Relaxed structures from a DFT study of the gas-phase reaction HfCp2Cl2 + Si(NH2)3 → HfCp2Cl + SiCl(NH2)3; second reactant: a molecular model of a K centre, surface modeled: silicon nitride

They can include metastable forms and fragments. Learned potentials proposed many of the starting structures.

A free molecule (10 C, 1 Cl, 10 H and 1 Hf atoms, doublet), relaxed in ωB97X-D3(BJ):
22
pbc="F F F"
Hf 0.144 -0.531 0.271
C 1.353 1.419 1.141
H 0.965 1.995 1.981
C 2.276 0.337 1.218
H 2.645 -0.124 2.133
C 2.576 -0.087 -0.095
H 3.216 -0.929 -0.36
C 1.846 0.724 -1.006
H 1.886 0.663 -2.093
C 1.11 1.67 -0.24
H 0.48 2.463 -0.639
C -1.543 -0.701 -1.502
H -1.258 -0.884 -2.537
C -1.72 0.572 -0.887
H -1.571 1.536 -1.369
C -2.148 0.367 0.455
H -2.387 1.143 1.182
C -2.272 -1.035 0.654
H -2.552 -1.526 1.586
C -1.904 -1.688 -0.542
H -1.851 -2.768 -0.684
Cl 0.711 -2.616 1.331

The products' complex (10 C, 2 Cl, 16 H, 1 Hf, 3 N and 1 Si atoms, doublet), relaxed in ωB97X-D3(BJ):
33
pbc="F F F"
Hf -0.458 0.748 0.561
C -2.553 -0.484 0.123
H -2.492 -1.428 -0.419
C -2.658 0.817 -0.467
H -2.777 1.037 -1.527
C -2.679 1.757 0.6
H -2.802 2.833 0.495
C -2.568 1.046 1.832
H -2.558 1.483 2.83
C -2.514 -0.334 1.527
H -2.386 -1.139 2.249
C 1.745 1.766 0.018
H 2.438 1.208 -0.612
C 0.703 2.631 -0.443
H 0.519 2.923 -1.476
C 0.027 3.12 0.711
H -0.78 3.85 0.715
C 0.627 2.538 1.868
H 0.346 2.721 2.905
C 1.701 1.726 1.427
H 2.334 1.112 2.066
Cl 0.195 -0.559 -1.706
Cl 0.567 -1.279 1.651
N 2.762 -1.841 -0.774
H 2.662 -1.459 0.158
H 3.562 -2.455 -0.835
Si 1.323 -2.364 -1.521
N 0.196 -3.446 -0.849
H -0.177 -3.194 0.058
H 0.413 -4.432 -0.894
N 1.749 -2.969 -3.048
H 2.474 -2.525 -3.589
H 1.056 -3.41 -3.631

The reactants' complex (10 C, 2 Cl, 16 H, 1 Hf, 3 N and 1 Si atoms, doublet), relaxed in ωB97X-D3(BJ):
33
pbc="F F F"
Hf 0.135 -0.444 -0.296
C 0.711 -2.392 -1.83
H 1.07 -3.32 -1.387
C 1.513 -1.293 -2.221
H 2.596 -1.216 -2.134
C 0.651 -0.309 -2.783
H 0.966 0.654 -3.18
C -0.67 -0.777 -2.687
H -1.568 -0.244 -2.992
C -0.639 -2.063 -2.072
H -1.508 -2.678 -1.843
C 0.191 -2.381 1.229
H -0.24 -3.316 0.874
C 1.544 -1.954 1.063
H 2.34 -2.505 0.563
C 1.68 -0.696 1.682
H 2.583 -0.091 1.709
C 0.418 -0.323 2.215
H 0.214 0.589 2.771
C -0.489 -1.383 1.959
H -1.542 -1.4 2.229
Cl 1.842 1.388 -0.567
Cl -2.374 -0.276 -0.203
N -2.115 2.188 1.747
H -2.905 1.604 1.524
H -1.949 2.233 2.741
Si -0.757 2.197 0.708
N 0.415 3.082 1.585
H 1.358 3.129 1.237
H 0.124 3.939 2.034
N -1.178 2.78 -0.857
H -1.993 2.38 -1.301
H -0.422 2.897 -1.516

The products' complex (10 C, 2 Cl, 16 H, 1 Hf, 3 N and 1 Si atoms, doublet), relaxed in ωB97X-D3(BJ):
33
pbc="F F F"
Hf 0.679 -0.561 -0.539
C 2.219 1.218 0.396
H 2.011 1.698 1.353
C 1.732 1.664 -0.86
H 1.115 2.545 -1.031
C 2.236 0.773 -1.849
H 2.083 0.862 -2.924
C 3.001 -0.241 -1.201
H 3.544 -1.054 -1.68
C 2.992 0.055 0.194
H 3.468 -0.544 0.969
C -1.561 -1.459 -1.009
H -2.15 -1.853 -0.181
C -1.513 -0.103 -1.479
H -2.109 0.742 -1.135
C -0.604 -0.079 -2.572
H -0.356 0.801 -3.164
C -0.092 -1.393 -2.767
H 0.638 -1.695 -3.518
C -0.696 -2.24 -1.813
H -0.479 -3.297 -1.669
Cl -0.963 2.712 1.285
Cl 1.249 -2.645 0.763
N -1.648 1.262 3.77
H -1.276 2.104 4.174
H -1.959 0.588 4.451
Si -1.518 0.913 2.116
N -2.977 0.234 1.591
H -3.091 -0.182 0.682
H -3.841 0.615 1.946
N -0.257 -0.219 1.657
H -0.486 -1.186 1.886
H 0.607 -0.036 2.159

The reactants' complex (10 C, 2 Cl, 16 H, 1 Hf, 3 N and 1 Si atoms, doublet), relaxed in ωB97X-D3(BJ):
33
pbc="F F F"
Hf 1.529 0.38 0.501
C 2.387 -1.117 -1.283
H 2.892 -2.038 -0.993
C 0.995 -0.958 -1.529
H 0.233 -1.731 -1.447
C 0.761 0.393 -1.869
H -0.213 0.848 -2.056
C 2.015 1.068 -1.864
H 2.166 2.13 -2.052
C 3.015 0.134 -1.523
H 4.075 0.348 -1.402
C 0.891 -0.015 2.89
H 1.236 0.71 3.627
C 1.6 -1.171 2.467
H 2.578 -1.485 2.827
C 0.841 -1.803 1.457
H 1.117 -2.715 0.927
C -0.348 -1.041 1.255
H -1.139 -1.244 0.531
C -0.321 0.045 2.162
H -1.081 0.82 2.227
Cl 0.529 2.587 0.553
Cl 3.683 0.968 1.408
N -2.736 -0.932 -1.434
H -3.357 -1.731 -1.452
H -2.238 -0.884 -2.315
Si -3.409 0.592 -0.903
N -2.364 1.875 -1.364
H -2.647 2.543 -2.062
H -1.709 2.269 -0.699
N -3.468 0.467 0.82
H -3.496 -0.445 1.253
H -4.014 1.134 1.345
